Relaxed surfaces of Ca4ScGaAl2O10 (P21/c)

Miller indices refer to the conventional cell with roughly a = 14.4 Å, b = 5.6 Å, c = 5.4 Å, beta = 90.2°. A slab's termination, or an adsorbate's site, needn't be the most stable one. Unless it was free, the lattice is the bulk crystal's, which may come from another functional.

A (010) slab (8 Al, 16 Ca, 4 Ga, 40 O and 4 Sc atoms), relaxed in PBEsol with the first 30 atoms held:
72
Lattice="5.434 0 0 -0.1 14.2853 0 0 0 26.1831" pbc="T T F"
O 2.804 12.14 11.234
Al 2.919 3.623 11.272
O 2.782 9.168 11.257
Ca 5.295 8.676 11.521
Ca 5.156 12.613 11.54
Sc 2.717 0 11.682
Ga 2.667 7.143 11.682
Ca 0.178 1.672 11.825
Ca 0.039 5.61 11.843
O 2.53 2.145 12.131
O 2.552 5.117 12.108
Al 2.415 10.662 12.092
O 0.66 10.669 12.555
O 0.965 14.008 12.803
O 1.264 7.384 13.036
O 3.981 7.384 13.147
O 3.682 14.008 13.38
O 3.377 10.669 13.628
O 5.247 2.145 14.052
O 5.269 5.117 14.075
Al 5.133 10.662 14.091
Ca 2.756 5.61 14.34
Ca 2.895 1.672 14.358
Sc 0 0 14.501
Ga -0.05 7.143 14.501
Ca 2.439 12.613 14.643
Ca 2.578 8.676 14.662
Al 0.202 3.623 14.911
O 0.065 9.168 14.926
O 0.087 12.14 14.949
O 3.537 14.124 7.843
O 3.629 7.281 7.893
O 3.253 10.694 8.209
O 5.246 2.139 8.483
O 0.158 5.204 8.482
Ca 2.835 1.654 8.658
Al 4.875 10.687 8.663
Sc 5.282 0.094 8.831
Ca 2.492 5.641 8.779
Ga 5.091 7.014 8.953
Ca 2.439 8.825 8.99
Ca 2.448 12.592 8.966
O 0.146 12.19 9.145
O 0.134 9.187 9.166
Al 0.213 3.635 9.273
O 1.985 3.574 9.734
O 1.622 0.269 9.94
O 1.3 7.011 10.154
O 4.095 6.8 10.529
O 4.384 0.244 10.574
O 4.68 3.637 10.812
O 1.963 3.637 15.371
O 1.667 0.244 15.609
O 1.378 6.8 15.654
O 4.017 7.011 16.029
O 4.339 0.269 16.244
O 4.702 3.574 16.449
Al 2.93 3.635 16.91
O 2.851 9.187 17.017
O 2.863 12.19 17.038
Ga 2.374 7.014 17.23
Ca 5.156 8.825 17.193
Ca 5.165 12.592 17.217
Sc 2.565 0.094 17.352
Ca 5.209 5.641 17.404
Ca 0.118 1.654 17.525
Al 2.158 10.687 17.52
O 2.529 2.139 17.7
O 2.875 5.204 17.701
O 0.536 10.694 17.974
O 0.912 7.281 18.29
O 0.82 14.124 18.34

A (001) slab (8 Al, 16 Ca, 4 Ga, 40 O and 4 Sc atoms), relaxed in PBEsol with the first 30 atoms held:
72
Lattice="5.6374 0 0 0 14.2857 0 0 0 25.9739" pbc="T T F"
Ca 2.676 1.671 11.439
Al 5.227 3.622 11.402
Ca 2.658 5.609 11.55
O 5.212 9.167 11.499
O 5.189 12.14 11.456
Sc 0 0 11.628
Ga 0 7.143 11.628
Ca 2.98 8.676 11.707
O 0.449 2.146 11.8
O 0.426 5.118 11.758
Ca 2.961 12.615 11.818
Al 0.41 10.664 11.855
O 3.691 3.621 12.363
O 3.94 0.285 12.692
O 4.172 6.911 12.944
O 1.353 7.394 13.03
O 1.121 14.02 13.282
O 0.872 10.683 13.611
Al 3.229 3.641 14.119
Ca 0.143 1.69 14.156
O 3.244 9.186 14.216
O 3.267 12.159 14.173
Sc 2.819 0.019 14.345
Ca 0.161 5.628 14.267
Ga 2.819 7.162 14.345
Ca 5.476 8.695 14.424
O 2.37 2.165 14.517
O 2.393 5.137 14.475
Ca 5.495 12.634 14.535
Al 2.409 10.683 14.572
O 4.439 6.98 7.789
O 1.021 14.143 7.832
O 0.769 10.651 8.626
Ca 0.233 1.572 8.819
Sc 2.668 14.06 8.839
O 2.345 5.141 8.932
O 2.412 2.144 9.028
Al 3.14 3.661 9.004
Ca 0.104 5.696 8.991
Ga 3.047 7.201 8.96
Ca 5.394 8.824 8.999
O 3.233 12.141 8.988
Ca 5.465 12.555 8.986
O 3.193 9.117 9.191
Al 2.349 10.65 9.312
O 4.777 3.633 9.618
O 4.453 0.307 9.882
O 1.376 7.3 10.072
O 4.216 6.764 10.419
O 1.675 14.091 10.527
O 2.041 10.675 11.136
O 4.859 3.629 14.838
O 4.494 0.213 15.447
O 1.398 7.541 15.555
O 4.194 7.004 15.902
O 1.634 13.998 16.092
O 1.958 10.671 16.356
Al 5.167 3.655 16.662
O 0.375 5.188 16.783
O 5.231 12.161 16.946
Ca 2.646 1.749 16.988
O 0.415 2.164 16.986
Ca 2.575 5.481 16.974
Ga 0.229 7.104 17.013
Ca 2.922 8.608 16.983
O 5.163 9.163 17.042
Al 0.321 10.644 16.97
Sc 5.487 0.244 17.135
Ca 3.052 12.732 17.154
O 3.588 3.653 17.348
O 3.84 0.161 18.142
O 1.62 7.325 18.185

A (011) slab (12 Al, 24 Ca, 6 Ga, 60 O and 6 Sc atoms), relaxed in PBEsol with the first 41 atoms held:
108
Lattice="7.83 0 0 -0.0694 14.2855 0 0 0 26.6898" pbc="T T F"
Ca 2.05 1.681 11.355
Ca 1.941 5.619 11.422
O 4.789 3.626 11.514
Ca 5.732 8.685 11.536
O 4.398 0.288 11.578
Ca 6.171 1.682 11.553
Ca 6.088 5.62 11.646
O 4.024 6.912 11.599
O -0.034 7.394 11.583
Ca 5.649 12.623 11.629
O 7.421 14.018 11.603
O 7.03 10.68 11.668
Ca 2.049 8.686 11.759
Ca 1.939 12.624 11.826
O 2.13 3.632 12.725
O 2.097 0.295 13.134
Al 3.903 3.641 13.099
O 3.796 12.158 13.112
O 3.798 9.186 13.159
O 7.553 5.136 13.345
O 7.521 2.164 13.359
Al 7.469 10.681 13.426
Sc 0.144 0.02 13.547
Sc 4.059 0.02 13.547
O 2.057 6.921 13.477
Ga 0.109 7.162 13.547
Ga 4.024 7.162 13.547
O 5.991 7.404 13.617
Al 0.579 3.643 13.668
O 0.495 9.189 13.749
O 0.527 12.161 13.734
O 4.251 5.139 13.935
O 4.252 2.167 13.982
Al 4.145 10.684 13.995
O 5.951 14.03 13.96
O 5.918 10.693 14.369
Ca 6.109 1.701 15.267
Ca 6 5.638 15.335
O 1.018 3.645 15.426
Ca 1.961 8.705 15.448
Ca 2.399 1.702 15.465
Ca 5.882 0.817 7.283
O 3.667 0.119 7.497
O 0.222 0.199 7.496
O 0.727 3.617 7.64
O 0.011 7.004 7.674
O 3.976 7.329 7.688
Ca 1.813 12.825 7.785
Ca 1.874 1.678 7.931
Ca 5.879 5.77 7.851
Ca 1.816 8.682 7.87
O 2.64 10.699 7.931
Ca 1.733 5.495 8.047
Ca 5.591 8.912 8.186
O 5.851 3.693 8.784
Al 7.618 3.56 9.137
O 7.58 9.22 9.234
O 7.71 12.156 9.213
O 5.893 0.548 9.347
O 3.524 5.136 9.427
O 3.367 2.213 9.526
Sc 3.984 0.011 9.557
Al 3.283 10.765 9.579
Sc 7.691 14.162 9.559
Ga 3.874 7.09 9.651
O 5.856 7.055 9.657
Ga -0.024 7.243 9.652
O 1.957 7.383 9.715
Al 4.349 3.607 9.763
O 1.888 14.113 9.825
O 0.175 5.152 9.91
O 4.214 9.272 9.866
O 4.084 12.253 9.975
O 0.224 2.158 10.075
Al 0.124 10.707 10.113
O 1.829 10.641 10.656
O 0.222 6.903 15.445
O 4.016 7.393 15.435
Ca 1.925 12.584 15.45
O 3.228 10.702 15.549
O 0.614 0.301 15.573
O 3.587 14.126 15.619
Ca 2.283 5.68 15.667
Ca 6.147 8.722 15.739
Ca 6.107 12.587 15.804
O 6.231 3.641 16.514
O 0.106 9.328 16.94
Al 0.137 3.713 16.997
O 0.167 12.302 17.093
O 6.109 0.287 17.196
Al 4.686 3.786 17.268
O 3.965 5.3 17.282
O 6.152 6.939 17.304
Ga 4.137 7.329 17.344
O 2.148 7.402 17.347
O 3.816 2.329 17.438
Ga 0.245 6.978 17.362
Al 3.727 10.647 17.362
Sc 0.275 0.133 17.486
O 4.591 9.147 17.505
O 4.592 12.18 17.461
Sc 4.089 14.08 17.521
Al 0.704 10.746 17.653
O 0.493 2.208 17.818
O 0.613 5.167 17.756
O 2.256 0.152 18.29
O 2.262 10.799 18.277
Ca 2.26 2.164 18.95

A (10-1) slab (12 Al, 24 Ca, 6 Ga, 60 O and 6 Sc atoms), relaxed in PBEsol with the first 56 atoms held:
108
Lattice="5.6374 0 0 0 15.3198 0 0 0 31.0772" pbc="T T F"
Sc 2.819 0.981 11.738
Ga 0 8.641 11.738
Ca 2.658 7.18 12.209
O 0.872 12.655 12.336
O 3.267 14.234 12.339
Ca 5.495 14.806 12.508
O 4.517 1.625 12.631
O 0.426 6.794 12.577
Al 5.227 5.269 12.775
O 1.353 9.373 12.96
O 4.172 8.891 13.05
Al 2.409 12.996 13.235
O 1.698 1.319 13.379
O 3.244 11.47 13.433
Ca 2.676 3.458 13.502
O 0.449 4.031 13.671
O 3.691 5.609 13.674
Ca 5.476 11.085 13.801
Sc 0 1.963 14.272
Ga 2.819 9.623 14.272
Ca 0.161 8.161 14.742
O 1.946 13.637 14.87
O 5.189 15.215 14.872
Ca 2.961 0.468 15.042
O 2.393 7.776 15.111
O 3.94 2.607 15.165
Al 3.229 6.25 15.309
O 1.465 10.355 15.493
O 4.284 9.873 15.584
Al 0.41 13.977 15.769
O 1.121 2.301 15.913
Ca 0.143 4.439 16.035
O 5.212 12.452 15.967
O 2.37 5.012 16.205
O 4.765 6.591 16.207
Ca 2.98 12.066 16.335
Sc 2.819 2.944 16.805
Ga 0 10.604 16.805
Ca 2.658 9.143 17.276
O 3.267 0.877 17.406
O 0.872 14.618 17.403
Ca 5.495 1.449 17.576
O 0.426 8.757 17.644
O 4.517 3.588 17.698
Al 5.227 7.232 17.842
O 1.353 11.336 18.027
O 4.172 10.854 18.117
Al 2.409 14.959 18.302
O 1.698 3.282 18.446
O 3.244 13.433 18.5
Ca 2.676 5.421 18.569
O 0.449 5.993 18.738
O 3.691 7.572 18.741
Ca 5.476 13.048 18.868
Sc 0 3.926 19.339
Ga 2.819 11.586 19.339
O 0.455 4.775 7.543
O 2.064 8.022 8.005
Al 5.264 3.44 8.061
O 1.768 14.799 8.24
Ca 2.541 1.527 8.54
O 0.312 1.939 8.534
O 3.674 3.557 8.72
Ca 0.706 6.369 8.867
Ca 0.889 9.678 8.973
Sc 0.108 15.14 9.17
Ga 3.145 7.674 9.399
O 4.901 7.969 9.909
O 1.88 11.598 9.866
O 5.121 13.289 9.894
Ca 2.894 13.762 9.851
O 3.927 0.574 10.007
O 2.604 5.959 10.126
Al 3.265 4.314 10.268
O 1.98 8.599 10.604
Al 0.398 12.049 10.705
O 1.112 0.325 10.794
Ca 0.087 2.441 10.948
O 5.243 10.465 10.956
O 2.32 3.065 11.115
O 4.757 4.556 11.209
Ca 2.999 10.406 11.421
Ca 0.18 9.821 19.656
O 1.939 0.352 19.868
O 5.139 1.842 19.962
Ca 2.906 2.467 20.129
O 2.424 9.762 20.122
O 3.931 4.582 20.283
Al 3.217 8.178 20.372
O 4.799 11.628 20.473
Al 0.446 0.593 20.809
O 5.422 14.268 20.951
O 1.109 4.333 21.07
Ca 0.075 6.465 21.226
O 2.302 6.938 21.184
O 4.699 8.629 21.211
O 2.082 12.258 21.168
Ga 0.326 12.554 21.678
Sc 2.927 5.087 21.907
Ca 3.708 10.549 22.104
Ca 3.525 13.859 22.21
O 0.855 1.351 22.357
O 3.131 2.968 22.544
Ca 5.359 3.381 22.537
O 4.586 5.429 22.838
Al 2.445 1.468 23.017
O 4.883 12.205 23.072
O 3.274 0.133 23.534

A (411) slab (16 Al, 32 Ca, 8 Ga, 80 O and 8 Sc atoms), relaxed in PBEsol with the first 58 atoms held:
144
Lattice="7.83 0 0 -0.6446 21.136 0 0 0 25.7668" pbc="T T F"
O 1.843 5.92 11.039
Ca 5.822 2.739 11.318
Al 3.616 5.649 11.297
O 5.541 10.457 11.336
Ca 1.385 13.081 11.337
Al 6.894 15.907 11.441
O 5.868 0.491 11.488
Ca 2.112 2.594 11.452
Ca 5.532 12.916 11.488
Sc 0 0 11.561
Sc 3.915 0 11.561
Ca 1.653 8.22 11.635
Ga -0.322 10.568 11.561
Ga 3.593 10.568 11.561
O 1.317 20.645 11.635
Al 0.291 5.229 11.682
Ca 5.074 18.542 11.671
Ca 5.8 8.055 11.786
O 1.644 10.679 11.787
Al 3.57 15.487 11.826
Ca 1.364 18.397 11.805
O 5.343 15.216 12.084
O 3.221 17.132 12.323
O 7.265 6.472 12.569
O 3.736 8.958 12.71
O -0.048 16.673 12.744
O 6.846 19.498 12.686
O 7.281 12.216 12.799
O 0.73 3.929 12.865
O 2.684 14.324 12.902
O 3.462 1.58 13.023
O 3.963 6.037 12.968
O 7.508 9.294 13.057
O 3.754 19.89 13.081
O 3.979 11.78 13.198
O 0.193 1.121 13.444
O 5.902 3.036 13.683
Al 7.675 2.766 13.941
O 1.77 7.574 13.98
Ca 5.444 10.197 13.981
Ca 1.406 20.992 13.962
Ca 1.761 10.033 14.132
Al 3.123 13.023 14.085
O 1.453 18.743 14.132
Ca 5.526 20.846 14.096
Ga -0.179 7.685 14.206
Ga 3.737 7.685 14.206
Sc -0.501 18.252 14.206
Sc 3.414 18.252 14.206
Al 4.35 2.346 14.326
Ca 5.712 5.336 14.279
Ca 1.302 15.659 14.315
O 5.376 17.761 14.279
Ca 2.029 5.172 14.43
O 5.703 7.795 14.431
Ca 5.423 15.513 14.449
Al -0.202 12.603 14.47
O 1.571 12.333 14.728
O 7.188 17.679 7.665
O -0.179 14.826 7.863
O 2.959 20.299 7.928
O 3.88 4.912 7.992
Ca 1.301 16.464 7.976
O 3.047 12.117 8.059
Ca 5.62 16.294 8.109
O 3.526 17.244 8.129
O 2.453 7.928 8.185
Ca 1.854 5.83 8.254
O 1.691 3.375 8.439
O 7.478 6.577 8.351
O 5.506 8.76 8.433
O 5.782 2.656 8.707
Sc 3.698 3.17 8.784
Al 7.073 8.135 8.844
Al 3.005 18.773 8.797
Ca 5.733 5.339 8.915
Ca 1.705 10.565 8.941
Ca 5.397 0.106 8.998
Ca 5.03 11.002 8.977
Sc -0.081 2.956 9.066
Al 3.915 8.139 9.057
O 5.416 13.36 9.115
Ga 7.263 13.622 9.095
Ca 1.276 21.072 9.138
Ga 3.539 13.427 9.212
Al -0.483 18.464 9.192
O 1.302 18.399 9.446
O 6.89 20.116 9.6
O -0.062 11.887 9.744
O 3.508 1.359 9.973
O 3.403 9.556 9.98
O 4.489 6.862 10.247
O -0.046 8.993 10.178
O 2.98 14.895 10.198
O 0.413 1.64 10.347
O 6.515 17.218 10.277
O 3.711 19.523 10.274
O 7.236 4.379 10.425
O 3.987 4.025 10.746
O 3.51 12.244 10.675
O -0.259 14.45 10.776
O 3.673 3.802 14.991
O 7.257 14.228 15.021
O -0.096 6.009 15.092
O 4.008 13.874 15.342
O 3.001 16.613 15.42
O 4.73 1.035 15.49
O 6.755 11.391 15.52
O 6.888 19.865 15.493
O 0.434 3.357 15.569
O 3.46 9.259 15.588
O 0.012 8.696 15.787
O -0.094 16.893 15.793
O 3.476 6.365 16.023
O 3.71 19.273 16.167
O 1.467 20.99 16.321
Ga -0.125 4.825 16.555
Ca 1.494 18.316 16.629
Al 3.252 20.925 16.575
Ga 3.982 4.631 16.672
O 5.829 4.892 16.652
Al 7.33 10.114 16.71
Sc 3.495 15.296 16.701
Ca 6.215 7.25 16.79
Ca 1.71 7.687 16.826
Ca 5.847 18.146 16.769
Al 4.171 10.118 16.923
Ca 5.512 12.914 16.851
Sc -0.284 15.083 16.983
Al -0.236 20.616 16.97
O 5.462 15.597 17.059
O 5.738 9.493 17.334
O 1.724 14.877 17.328
O 3.767 11.676 17.416
Ca 1.56 12.423 17.513
O 7.718 1.009 17.638
O 0.961 10.324 17.582
Ca 5.624 1.958 17.658
O 0.367 6.136 17.708
Ca 2.114 1.788 17.791
O 7.364 13.341 17.775
O -0.19 19.089 17.839
O 3.593 3.426 17.904
O 4.056 0.573 18.102
